Relaxed structures from a DFT study of P substituting for Al at the coincidence interface of Al3Sc(111) with O-terminated α-quartz SiO2(0001)

They can include metastable forms and reference structures, such as a clean host or a free molecule. Learned potentials proposed many of the starting structures, and made any amorphous part.

A periodic cell (Al80PSc27), relaxed in r2SCAN:
108
Lattice="12.2598 0 0 0 12.2598 0 0 0 12.2598" pbc="T T T"
Al 6.128 2.046 0
Al 2.037 6.124 -0.001
Al 10.221 6.125 0
Sc -0.001 8.176 0.007
Sc 4.085 8.175 0
Sc 8.173 8.177 0
Al 2.037 10.228 -0.001
Al 10.221 10.228 -0.001
Sc -0.001 0.087 0.086
Sc -0.001 4.005 0.086
Al 6.128 0.003 2.044
P 0.003 2.046 2.044
Al 4.096 2.046 2.045
Al 8.161 2.046 2.044
Al 2.101 4.108 2.044
Al 6.128 4.089 2.045
Al 10.157 4.109 2.044
Al 4.089 6.137 2.045
Al 8.171 6.138 2.045
Al 12.258 6.12 2.044
Al 2.042 8.175 2.044
Al 6.129 8.176 2.044
Al 10.215 8.177 2.044
Al 4.089 10.214 2.044
Al 8.17 10.215 2.044
Al 12.258 10.233 2.044
Al 2.102 12.243 2.044
Al 10.158 12.244 2.044
Sc -0.001 0.087 4.003
Sc -0.001 4.005 4.003
Sc 4.093 0.001 4.092
Sc 8.165 0 4.091
Al 2.101 2.046 4.106
Al 6.128 2.047 4.088
Al 10.158 2.046 4.108
Sc 4.092 4.092 4.091
Sc 8.166 4.092 4.091
Al 2.036 6.124 4.089
Al 6.13 6.137 4.09
Al 10.221 6.125 4.089
Sc -0.001 8.176 4.082
Sc 4.085 8.176 4.088
Sc 8.173 8.177 4.089
Al 2.037 10.227 4.089
Al 6.129 10.216 4.091
Al 10.221 10.227 4.089
Al 2.037 0 6.122
Al 6.13 0.001 6.135
Al 10.222 0.002 6.124
Al -0.001 2.046 6.119
Al 4.089 2.046 6.135
Al 8.171 2.047 6.136
Al 2.036 4.091 6.122
Al 6.13 4.092 6.135
Al 10.221 4.091 6.123
Al -0.001 6.117 6.114
Al 4.083 6.133 6.133
Al 8.177 6.134 6.132
Al 2.036 8.177 6.127
Al 6.13 8.176 6.135
Al 10.222 8.175 6.126
Al 0 10.236 6.115
Al 4.082 10.219 6.132
Al 8.177 10.219 6.132
Sc 0 0.008 8.175
Sc 4.085 0.002 8.174
Sc 8.174 0.002 8.174
Al 2.041 2.046 8.175
Al 6.13 2.046 8.174
Al 10.217 2.046 8.173
Sc -0.001 4.085 8.174
Sc 4.085 4.09 8.174
Sc 8.174 4.09 8.174
Al 2.036 6.13 8.174
Al 6.13 6.136 8.174
Al 10.223 6.129 8.174
Sc -0.001 8.176 8.174
Sc 4.075 8.176 8.174
Sc 8.184 8.176 8.174
Al 2.036 10.223 8.175
Al 6.129 10.216 8.174
Al 10.223 10.223 8.175
Al 2.037 0.001 10.226
Al 6.129 0 10.214
Al 10.222 0.001 10.226
Al -0.001 2.046 10.23
Al 4.088 2.046 10.212
Al 8.169 2.046 10.213
Al 2.036 4.091 10.225
Al 6.13 4.092 10.213
Al 10.221 4.092 10.226
Al -0.001 6.117 10.233
Al 4.082 6.135 10.216
Al 8.177 6.133 10.216
Al 2.037 8.177 10.222
Al 6.129 8.176 10.214
Al 10.223 8.175 10.222
Al 0 10.236 10.234
Al 4.082 10.218 10.216
Al 8.176 10.22 10.216
Al 2.101 2.046 12.241
Al 10.158 2.047 12.242
Sc 4.092 0 12.257
Sc 8.165 0.001 12.257
Sc 4.092 4.093 12.258
Sc 8.165 4.092 12.257
Al 6.13 6.137 12.258
Al 6.128 10.216 12.258

A periodic cell (Al59O48PSc20Si20), relaxed in r2SCAN with the first 24 atoms held:
148
Lattice="8.6688 5.0049 0 -8.6688 5.0049 0 -0.9895 0.6145 26.0755" pbc="T T T"
Si -1.861 3.516 21.544
Si -6.321 6.066 21.567
Si 2.376 6.011 21.687
Si -1.43 8.113 21.749
O 2.099 2.583 21.96
O -2.145 4.993 22.058
O 1.904 7.372 22.425
O -1.345 9.436 22.685
O -1.459 2.54 22.798
O 2.559 5.065 23.048
O -6.461 5.19 22.994
O -0.917 7.055 22.97
Al 2.22 3.282 23.623
Al -2.137 5.674 23.707
Al 2.312 8.431 23.849
Sc 6.624 5.895 24.072
Al -0.446 3.307 24.202
Sc 0.767 5.935 24.161
Al -0.732 8.459 24.285
Al -3.807 3.241 24.42
Al 3.835 5.717 24.376
Sc -4.898 5.806 24.434
Al -7.719 5.936 24.428
Al -3.647 8.241 24.405
Sc -1.089 3.552 0.405
Al 3.308 5.986 0.431
Sc 1.804 8.447 0.437
Al 0.33 1.025 0.509
Al 1.823 3.549 0.499
Al 0.35 6.001 0.494
Al -1.126 8.532 0.48
Al -3.978 3.501 0.631
Sc 4.659 3.458 0.638
Al -5.422 5.964 0.59
Al -2.545 6.03 0.619
Al 6.164 5.986 0.57
Al -1.091 1.803 2.863
Sc 1.792 1.8 2.88
Al -5.45 4.283 2.896
Al -2.53 4.279 2.898
Al 0.338 4.299 2.86
Al 3.213 4.306 2.89
Al 6.129 4.3 2.919
Al -3.984 6.783 2.93
Sc -1.09 6.812 2.88
Al 1.79 6.792 2.864
Sc 4.672 6.778 2.903
Al 0.35 9.31 2.867
Al -2.54 2.603 5.246
Al 0.336 2.599 5.246
Al 3.219 2.594 5.248
Al -6.885 5.104 5.245
Al -1.101 5.101 5.25
Sc 1.781 5.099 5.247
Sc 7.569 5.105 5.24
Al 0.354 7.606 5.229
Sc -3.992 5.095 5.263
Al 4.673 5.1 5.26
Al -2.539 7.594 5.252
Al 3.231 7.599 5.256
Al 0.311 0.878 7.62
Al -3.992 3.391 7.607
Sc -1.131 3.394 7.612
Al 1.741 3.383 7.613
Sc 4.654 3.405 7.595
Al -5.448 5.896 7.606
Al -2.574 5.888 7.636
Al 0.336 5.872 7.619
Al 3.195 5.878 7.626
Al 6.116 5.896 7.593
Al -1.104 8.391 7.57
Sc 1.79 8.38 7.606
Al -5.414 4.204 9.905
Al 6.185 4.215 9.877
Sc 4.654 6.707 9.935
Al 0.27 9.191 9.909
Sc 1.798 1.646 9.999
Al -1.12 1.655 10.027
Al 3.203 4.112 9.979
Al 0.34 4.176 9.998
Al -3.971 6.697 9.975
Sc -1.081 6.693 9.96
Al 1.727 6.708 10.141
Al -2.474 4.135 10.224
P 3.137 5.63 11.871
Al -7.491 5.19 12.196
Al -2.508 7.612 12.165
Al 2.259 3.265 12.407
Al 5.426 5.125 12.357
Sc -4.291 4.837 12.46
Al 0.131 7.12 12.537
Sc -0.996 2.422 12.837
O 0.679 3.642 13.227
O 0.949 8.613 13.337
O -3.392 6.52 13.351
O -0.029 0.784 13.565
O -4.582 3.312 13.619
O 5.912 6.415 13.581
O 3.212 3.111 13.879
O -0.086 6.058 13.921
Si 0.284 4.622 14.473
Si 4.704 7.124 14.477
Si -4.345 7.185 14.507
Si 0.26 9.512 14.546
O -0.97 3.641 15.015
O 3.703 5.956 15.018
O -5.029 5.853 15.149
O -0.983 8.705 15.134
O 1.369 4.755 15.649
O -3.446 7.921 15.625
O -7.469 5.036 15.739
O -3.282 2.734 15.816
Si 2.678 5.533 16.198
Si -2.083 8.433 16.293
Si -1.905 3.337 16.352
Si -6.068 5.587 16.35
O 2.233 6.916 16.925
O -2.13 4.762 17.043
O 6.32 4.844 17.011
O -6.231 6.948 17.202
O -5.484 4.413 17.273
O 3.306 4.497 17.279
O -1.535 7.326 17.337
O -1.289 2.24 17.389
Si 2.784 8.023 17.963
Si 2.83 3.208 18.145
Si 7.036 5.807 18.092
Si -1.683 5.903 18.092
O -0.262 10.098 18.553
O -0.261 5.492 18.719
O 4.116 7.473 18.666
O 1.51 3.573 18.987
O 1.641 8.299 19.059
O -2.816 5.963 19.233
O -4.627 7.844 19.151
O 6.049 5.908 19.377
Si 0.545 9.287 19.693
Si 0.429 4.465 19.765
Si 4.832 6.816 19.941
Si -3.794 6.864 20.141
O -0.677 3.497 20.424
O -0.432 8.289 20.508
O -7.418 5.41 20.594
O 3.722 5.993 20.801
O -3.221 2.935 20.89
O 1.136 5.392 20.887
O -4.83 5.898 20.936
O -2.893 7.753 21.167

A periodic cell (Al60O48Sc20Si20), relaxed in r2SCAN with the first 24 atoms held:
148
Lattice="8.6688 5.0049 0 -8.6688 5.0049 0 -0.9895 0.6145 26.0755" pbc="T T T"
Si -1.861 3.516 21.544
Si -6.321 6.066 21.567
Si 2.376 6.011 21.687
Si -1.43 8.113 21.749
O 2.099 2.583 21.96
O -2.145 4.993 22.058
O 1.904 7.372 22.425
O -1.345 9.436 22.685
O -1.459 2.54 22.798
O 2.559 5.065 23.048
O -6.461 5.19 22.994
O -0.917 7.055 22.97
Al 2.22 3.282 23.623
Al -2.137 5.674 23.707
Al 2.312 8.431 23.849
Sc 6.624 5.895 24.072
Al -0.446 3.307 24.202
Sc 0.767 5.935 24.161
Al -0.732 8.459 24.285
Al -3.807 3.241 24.42
Al 3.835 5.717 24.376
Sc -4.898 5.806 24.434
Al -7.719 5.936 24.428
Al -3.647 8.241 24.405
Sc -1.092 3.555 0.398
Al 3.304 5.988 0.426
Sc 1.802 8.449 0.432
Al 0.328 1.027 0.505
Al 1.821 3.553 0.493
Al 0.347 6.003 0.489
Al -1.127 8.535 0.477
Al -3.98 3.504 0.626
Sc 4.656 3.459 0.633
Al -5.424 5.967 0.587
Al -2.545 6.033 0.614
Al 6.164 5.987 0.567
Al 0.332 4.303 2.847
Al 1.785 6.796 2.85
Al -1.095 1.809 2.858
Sc 1.787 1.809 2.874
Al -5.455 4.288 2.886
Al -2.534 4.281 2.892
Al 3.208 4.311 2.879
Al 6.126 4.306 2.91
Al -3.99 6.787 2.923
Sc -1.095 6.819 2.871
Sc 4.668 6.783 2.893
Al 0.343 9.318 2.856
Al -2.549 2.608 5.235
Al 0.323 2.611 5.237
Al 3.21 2.601 5.244
Al -6.893 5.115 5.228
Al -1.114 5.103 5.233
Sc 1.768 5.102 5.222
Al 4.664 5.105 5.245
Sc 7.562 5.114 5.235
Al -2.553 7.6 5.244
Al 0.34 7.611 5.209
Al 3.225 7.6 5.234
Sc -4.002 5.098 5.251
Sc 1.773 8.412 7.549
Al 0.306 0.898 7.623
Al -4.005 3.41 7.597
Sc -1.145 3.397 7.599
Al 1.74 3.413 7.642
Sc 4.636 3.411 7.583
Al -5.459 5.908 7.6
Al -2.589 5.895 7.621
Al 0.32 5.887 7.589
Al 3.202 5.904 7.576
Al 6.105 5.898 7.591
Al -1.125 8.399 7.555
Al -5.449 4.187 9.91
Al 6.142 4.208 9.891
Sc -1.112 6.701 9.925
Sc 4.659 6.716 9.93
Al 1.73 6.755 9.921
Al 0.261 9.188 9.891
Sc 1.798 1.657 10.005
Al 0.328 4.208 10.011
Al 3.194 4.192 10.017
Al -3.977 6.702 9.973
Al -1.119 1.658 10.05
Al -2.486 4.161 10.193
Al 2.89 5.932 12.031
Al -7.48 5.138 12.193
Al -2.412 7.639 12.191
Al 5.417 5.207 12.332
Al 2.228 3.26 12.473
Sc -4.271 4.835 12.459
Al 0.306 6.976 12.572
Sc -0.977 2.369 12.894
O 0.643 3.59 13.308
O -3.376 6.545 13.327
O 0.994 8.57 13.363
O 0.008 0.736 13.565
O -4.52 3.305 13.643
O 5.973 6.397 13.676
O 3.217 3.105 13.921
O -0.221 6.014 13.977
Si 0.236 4.603 14.529
Si 4.74 7.114 14.522
Si -4.319 7.18 14.509
Si 0.298 9.473 14.557
O 3.7 5.956 15.023
O -0.986 3.598 15.087
O -4.989 5.834 15.146
O -0.954 8.694 15.158
O -3.42 7.908 15.631
O 1.355 4.775 15.668
O -7.431 5.014 15.744
O -3.31 2.72 15.891
Si 2.673 5.54 16.208
Si -6.035 5.58 16.349
Si -2.063 8.424 16.306
Si -1.927 3.322 16.415
O 2.242 6.933 16.926
O 6.325 4.834 17.024
O -2.15 4.757 17.082
O -6.209 6.952 17.183
O -5.458 4.423 17.3
O 3.303 4.505 17.288
O -1.521 7.322 17.357
O -1.303 2.234 17.453
Si 2.803 8.026 17.973
Si 2.838 3.204 18.141
Si 7.035 5.785 18.12
Si -1.673 5.901 18.113
O -0.257 10.077 18.559
O -0.244 5.478 18.715
O 4.131 7.455 18.669
O 1.519 3.551 18.994
O -4.615 7.837 19.142
O 1.663 8.294 19.076
O -2.791 5.968 19.266
O 6.049 5.872 19.407
Si 0.555 9.275 19.701
Si 0.439 4.452 19.766
Si 4.839 6.802 19.95
Si -3.789 6.868 20.149
O -0.674 3.493 20.428
O -0.425 8.275 20.512
O -7.42 5.407 20.599
O 3.725 5.987 20.809
O -3.218 2.931 20.89
O 1.141 5.385 20.887
O -4.83 5.901 20.938
O -2.899 7.765 21.178

A periodic cell (Al59O48PSc20Si20), relaxed in r2SCAN with the first 24 atoms held:
148
Lattice="8.6688 5.0049 0 -8.6688 5.0049 0 -0.9895 0.6145 26.0755" pbc="T T T"
Si -1.861 3.516 21.544
Si -6.321 6.066 21.567
Si 2.376 6.011 21.687
Si -1.43 8.113 21.749
O 2.099 2.583 21.96
O -2.145 4.993 22.058
O 1.904 7.372 22.425
O -1.345 9.436 22.685
O -1.459 2.54 22.798
O 2.559 5.065 23.048
O -6.461 5.19 22.994
O -0.917 7.055 22.97
Al 2.22 3.282 23.623
Al -2.137 5.674 23.707
Al 2.312 8.431 23.849
Sc 6.624 5.895 24.072
Al -0.446 3.307 24.202
Sc 0.767 5.935 24.161
Al -0.732 8.459 24.285
Al -3.807 3.241 24.42
Al 3.835 5.717 24.376
Sc -4.898 5.806 24.434
Al -7.719 5.936 24.428
Al -3.647 8.241 24.405
Sc -1.074 3.578 0.394
Al 3.321 6.009 0.431
Sc 1.817 8.469 0.438
Al 0.344 1.047 0.509
Al 1.84 3.572 0.497
Al 0.367 6.023 0.497
Al -1.113 8.554 0.478
Al -3.963 3.527 0.637
Sc 4.674 3.484 0.645
Al -5.411 5.991 0.586
Al 6.178 6.008 0.572
Al -2.532 6.053 0.616
Al -1.067 1.845 2.862
Sc 1.815 1.839 2.879
Al -5.427 4.322 2.896
Al -2.505 4.316 2.892
Al 0.365 4.34 2.858
Al 3.236 4.345 2.898
Al 6.151 4.339 2.926
Al -3.961 6.822 2.928
Al 1.812 6.834 2.87
Sc 4.695 6.82 2.914
Sc -1.067 6.854 2.876
Al 0.371 9.35 2.866
Al -2.51 2.656 5.245
Al 0.371 2.657 5.236
Al 3.26 2.651 5.244
Al -6.855 5.148 5.238
Al -1.067 5.162 5.238
Sc 7.589 5.159 5.248
Al -2.515 7.645 5.246
Al 0.384 7.662 5.232
Sc -3.961 5.136 5.254
Sc 1.825 5.166 5.265
Al 4.703 5.157 5.274
Al 3.266 7.65 5.279
Al 0.341 0.953 7.598
Sc 4.689 3.445 7.59
Sc -1.06 3.496 7.572
Al 1.809 3.486 7.598
Al -5.411 5.947 7.575
Al -2.548 5.94 7.611
Al 0.375 5.974 7.623
Al 6.125 5.98 7.639
Al -1.069 8.458 7.562
Sc 1.81 8.452 7.622
Al -3.961 3.452 7.66
Al 3.264 5.963 7.715
Al -1.051 1.822 9.871
Sc 1.818 1.829 9.871
Al -5.412 4.28 9.947
Al 6.255 4.35 9.9
Al -3.971 6.711 9.902
Sc -1.097 6.808 9.922
Al 0.353 9.329 9.985
Al -2.444 4.243 10.104
Al 0.378 4.328 10.067
Al 3.253 4.224 10.157
Al 1.758 6.761 10.225
Sc 4.719 6.779 10.157
P 4.889 4.829 11.863
Al -2.614 7.724 12.034
Al -6.935 5.326 12.092
Al 2.193 2.959 12.477
Sc -4.091 4.882 12.451
Al 2.562 7.891 12.502
Al -0.102 6.771 12.589
Sc -0.804 1.851 12.733
O 0.6 3.308 13.327
O -3.397 6.673 13.293
O -8.362 5.25 13.352
O -4.569 3.006 13.459
O 1.123 7.816 13.724
O -2.343 1.603 13.844
O -0.541 5.6 13.804
O 3.153 3.086 13.948
Si 0.207 4.388 14.512
Si 4.933 7.033 14.501
Si -4.334 7.208 14.525
Si 0.492 9.13 14.522
O 3.934 5.857 15.015
O -0.912 8.631 15.121
O -4.89 5.804 15.158
O 1.468 4.936 15.342
O -0.744 3.488 15.46
O -3.407 7.945 15.61
O -7.285 4.819 15.675
O -3.345 2.916 15.806
Si 2.761 5.526 16.086
Si -5.965 5.503 16.336
Si -2.028 8.419 16.277
Si -1.96 3.341 16.511
O 2.348 6.926 16.815
O 6.359 4.828 16.994
O -2.239 4.793 17.13
O -6.234 6.888 17.135
O 3.229 4.437 17.197
O -1.508 7.326 17.348
O -5.385 4.406 17.351
O -1.513 2.247 17.624
Si 2.831 7.98 17.941
Si 2.808 3.152 18.092
Si -1.672 5.916 18.124
Si 6.987 5.739 18.17
O -0.269 10.08 18.578
O -0.234 5.452 18.682
O 4.116 7.365 18.678
O 1.502 3.506 18.965
O 1.63 8.247 18.988
O -4.633 7.812 19.096
O -2.742 6.018 19.316
O 5.998 5.729 19.46
Si 0.449 4.437 19.746
Si 0.568 9.243 19.679
Si 4.847 6.749 19.965
Si -3.793 6.898 20.15
O -0.654 3.5 20.448
O -0.409 8.258 20.518
O -7.37 5.357 20.576
O -3.187 2.911 20.848
O 1.17 5.384 20.846
O 3.746 5.974 20.862
O -4.819 5.927 20.951
O -2.914 7.809 21.182

A periodic cell (Al59O48PSc20Si20), relaxed in r2SCAN with the first 24 atoms held:
148
Lattice="8.6688 5.0049 0 -8.6688 5.0049 0 -0.9895 0.6145 26.0755" pbc="T T T"
Si -1.861 3.516 21.544
Si -6.321 6.066 21.567
Si 2.376 6.011 21.687
Si -1.43 8.113 21.749
O 2.099 2.583 21.96
O -2.145 4.993 22.058
O 1.904 7.372 22.425
O -1.345 9.436 22.685
O -1.459 2.54 22.798
O 2.559 5.065 23.048
O -6.461 5.19 22.994
O -0.917 7.055 22.97
Al 2.22 3.282 23.623
Al -2.137 5.674 23.707
Al 2.312 8.431 23.849
Sc 6.624 5.895 24.072
Al -0.446 3.307 24.202
Sc 0.767 5.935 24.161
Al -0.732 8.459 24.285
Al -3.807 3.241 24.42
Al 3.835 5.717 24.376
Sc -4.898 5.806 24.434
Al -7.719 5.936 24.428
Al -3.647 8.241 24.405
Sc -1.052 3.614 0.394
Al 3.344 6.045 0.429
Sc 1.842 8.503 0.446
Al 0.369 1.083 0.512
Al 1.866 3.608 0.495
Al 0.391 6.057 0.502
Al -1.087 8.587 0.479
Al -3.935 3.566 0.646
Al -5.393 6.033 0.581
Al 6.205 6.04 0.573
Al -2.508 6.086 0.617
Sc 4.705 3.521 0.656
Al -1.024 1.91 2.863
Sc 1.86 1.905 2.882
Al -5.382 4.387 2.905
Al -2.464 4.379 2.903
Al 0.405 4.404 2.865
Al 3.279 4.41 2.903
Al 6.194 4.405 2.934
Al -3.92 6.883 2.941
Sc -1.025 6.92 2.883
Al 1.858 6.899 2.877
Sc 4.739 6.88 2.915
Al 0.419 9.414 2.872
Al 0.432 2.747 5.248
Al -6.795 5.244 5.247
Al -1.009 5.246 5.247
Sc 7.661 5.256 5.244
Al 0.439 7.755 5.24
Al -2.45 2.741 5.253
Al 3.322 2.748 5.256
Sc -3.902 5.228 5.275
Al 4.768 5.247 5.288
Sc 1.876 5.254 5.266
Al -2.453 7.744 5.274
Al 3.324 7.734 5.274
Al 0.419 1.068 7.609
Al -3.876 3.536 7.621
Sc -0.998 3.593 7.611
Al 1.881 3.606 7.623
Al -5.334 6.084 7.587
Al -2.461 6.071 7.625
Al 0.438 6.087 7.611
Al 6.229 6.078 7.634
Al -0.991 8.591 7.578
Sc 1.894 8.575 7.642
Sc 4.758 3.589 7.653
Al 3.338 6.084 7.675
Sc 1.934 1.938 9.86
Al -5.275 4.429 9.899
Al 6.372 4.475 9.939
Al -3.816 6.875 9.938
Sc -0.979 6.923 9.908
Al -0.956 1.904 9.979
Sc 4.782 6.925 10.033
Al 0.459 9.44 10.045
Al -2.334 4.343 10.118
Al 0.478 4.429 10.056
Al 3.306 4.42 10.22
Al 1.857 6.866 10.212
P -6.399 5.449 11.922
Al 5.128 4.945 12.243
Al -2.464 7.639 12.154
Sc -3.94 4.865 12.406
Al 2.375 8.165 12.428
Al 2.252 2.917 12.473
Al 0.005 6.782 12.53
Sc -1.045 1.938 12.895
O 0.686 3.151 13.346
O -3.26 6.517 13.399
O -4.831 3.162 13.515
O 5.602 6.266 13.459
O -0.448 10.281 13.54
O 1.001 8.021 13.617
O -0.269 5.566 13.738
O 3.279 3.061 13.892
Si 4.506 6.988 14.431
Si 0.193 4.246 14.456
Si -4.276 7.124 14.529
Si 0.259 9.218 14.495
O 3.439 5.882 14.942
O -1.088 3.332 15.003
O -4.921 5.776 15.169
O -0.833 8.385 15.337
O -7.42 5.005 15.506
O -3.446 2.65 15.717
O 1.209 4.592 15.658
O -3.418 7.875 15.653
Si 2.52 5.377 16.195
Si -2.056 3.195 16.329
Si -6.071 5.466 16.26
Si -2.051 8.29 16.373
O -2.208 4.653 16.983
O 6.329 4.729 17.027
O 2.134 6.726 17.008
O -5.554 4.223 17.135
O 3.246 4.326 17.19
O -6.27 6.78 17.191
O -1.463 2.152 17.413
O -1.639 7.199 17.483
Si 2.74 7.896 17.948
Si 2.828 3.049 18.111
Si -1.73 5.721 18.111
Si 6.994 5.704 18.12
O 4.103 7.384 18.636
O -0.262 10.068 18.555
O -0.276 5.302 18.656
O 1.556 3.455 19.014
O -4.58 7.693 19.063
O 1.652 8.272 19.067
O -2.825 5.746 19.294
O 6.017 5.802 19.411
Si 0.561 9.271 19.698
Si 0.471 4.379 19.762
Si 4.837 6.781 19.936
Si -3.763 6.766 20.127
O -0.632 3.453 20.475
O -0.403 8.283 20.531
O -7.4 5.41 20.574
O -3.191 2.932 20.829
O 1.175 5.385 20.824
O 3.74 5.996 20.836
O -4.824 5.876 20.97
O -2.859 7.71 21.104

A periodic cell (Al59O48PSc20Si20), relaxed in r2SCAN with the first 24 atoms held:
148
Lattice="8.6688 5.0049 0 -8.6688 5.0049 0 -0.9895 0.6145 26.0755" pbc="T T T"
Si -1.861 3.516 21.544
Si -6.321 6.066 21.567
Si 2.376 6.011 21.687
Si -1.43 8.113 21.749
O 2.099 2.583 21.96
O -2.145 4.993 22.058
O 1.904 7.372 22.425
O -1.345 9.436 22.685
O -1.459 2.54 22.798
O 2.559 5.065 23.048
O -6.461 5.19 22.994
O -0.917 7.055 22.97
Al 2.22 3.282 23.623
Al -2.137 5.674 23.707
Al 2.312 8.431 23.849
Sc 6.624 5.895 24.072
Al -0.446 3.307 24.202
Sc 0.767 5.935 24.161
Al -0.732 8.459 24.285
Al -3.807 3.241 24.42
Al 3.835 5.717 24.376
Sc -4.898 5.806 24.434
Al -7.719 5.936 24.428
Al -3.647 8.241 24.405
Sc -1.089 3.592 0.404
Al 3.309 6.028 0.427
Sc 1.802 8.484 0.446
Al 0.33 1.063 0.51
Al 1.823 3.594 0.505
Al 0.349 6.04 0.502
Al -1.126 8.568 0.481
Al -3.978 3.538 0.635
Al -5.426 6.009 0.585
Al 6.165 6.021 0.579
Al -2.549 6.069 0.622
Sc 4.661 3.501 0.652
Al -1.093 1.874 2.874
Sc 1.785 1.869 2.875
Al -5.459 4.347 2.898
Al -2.53 4.345 2.906
Al 0.328 4.365 2.876
Al 3.205 4.377 2.904
Al 6.122 4.373 2.936
Sc 4.668 6.849 2.915
Al -3.993 6.853 2.935
Sc -1.101 6.883 2.889
Al 1.78 6.858 2.872
Al 0.341 9.378 2.875
Al 3.208 2.698 5.249
Al -6.902 5.193 5.236
Sc -4.015 5.183 5.24
Al 0.336 7.696 5.238
Al -2.537 2.703 5.268
Al 0.323 2.701 5.26
Al -1.118 5.185 5.268
Sc 1.772 5.207 5.278
Al 4.665 5.205 5.285
Sc 7.555 5.199 5.263
Al -2.553 7.685 5.276
Al 3.231 7.682 5.279
Al 0.312 0.991 7.604
Al -4.037 3.512 7.609
Al 1.759 3.532 7.603
Sc 4.631 3.525 7.635
Al -5.465 6.009 7.556
Al -2.62 5.997 7.602
Al 0.296 5.996 7.636
Al 6.097 6.034 7.643
Al -1.116 8.489 7.588
Sc 1.762 8.482 7.613
Sc -1.141 3.526 7.726
Al 3.213 6.014 7.705
Sc 1.835 1.89 9.852
Al 6.247 4.331 9.857
Al -5.502 4.351 9.914
Al -3.998 6.805 9.948
Al -1.001 1.663 10.017
Sc -1.158 6.681 9.952
Sc 4.762 6.971 10.034
Al 0.365 9.242 10.014
Al 0.457 4.31 10.133
Al 3.342 4.389 10.235
Al 1.748 6.762 10.247
P -1.896 3.776 10.994
Al -7.06 5.449 12.082
Al -2.508 7.614 12.148
Al 5.351 5.036 12.225
Sc -3.975 4.852 12.265
Al 2.29 3.015 12.426
Al 2.511 8.052 12.435
Al -0.003 6.835 12.59
Sc -0.881 2.121 12.879
O 0.749 3.421 13.307
O -8.446 5.409 13.402
O -3.341 6.492 13.359
O -4.661 3.057 13.466
O 5.876 6.238 13.558
O 1.105 7.968 13.71
O 3.293 3.117 13.875
O -0.389 5.708 13.874
Si 4.697 6.961 14.446
Si 0.225 4.398 14.498
Si -4.308 7.134 14.508
Si 0.422 9.238 14.519
O 3.632 5.856 14.963
O -0.933 3.344 15.076
O -0.961 8.674 15.113
O -4.995 5.811 15.162
O 1.292 4.743 15.646
O -3.415 7.859 15.633
O -3.34 2.699 15.73
O -7.393 4.888 15.725
Si 2.628 5.47 16.187
Si -2.039 8.36 16.276
Si -1.955 3.221 16.363
Si -6.032 5.509 16.354
O 2.254 6.872 16.915
O -2.13 4.682 16.995
O 6.321 4.739 17.042
O 3.267 4.421 17.239
O -6.258 6.867 17.202
O -5.419 4.355 17.288
O -1.483 7.235 17.296
O -1.415 2.155 17.453
Si 2.816 7.967 17.967
Si 2.826 3.135 18.131
Si 7.01 5.7 18.137
Si -1.67 5.82 18.056
O 4.144 7.377 18.648
O -0.252 10.043 18.557
O -0.249 5.401 18.677
O 1.531 3.507 19.008
O -4.6 7.788 19.101
O 1.677 8.266 19.063
O -2.799 5.908 19.205
O 6.042 5.793 19.436
Si 0.574 9.252 19.701
Si 0.451 4.424 19.764
Si 4.853 6.765 19.954
Si -3.772 6.824 20.116
O -0.657 3.48 20.447
O -0.4 8.265 20.527
O -7.401 5.396 20.582
O 3.736 5.982 20.829
O -3.198 2.923 20.852
O 1.156 5.392 20.854
O -4.827 5.895 20.931
O -2.872 7.732 21.127
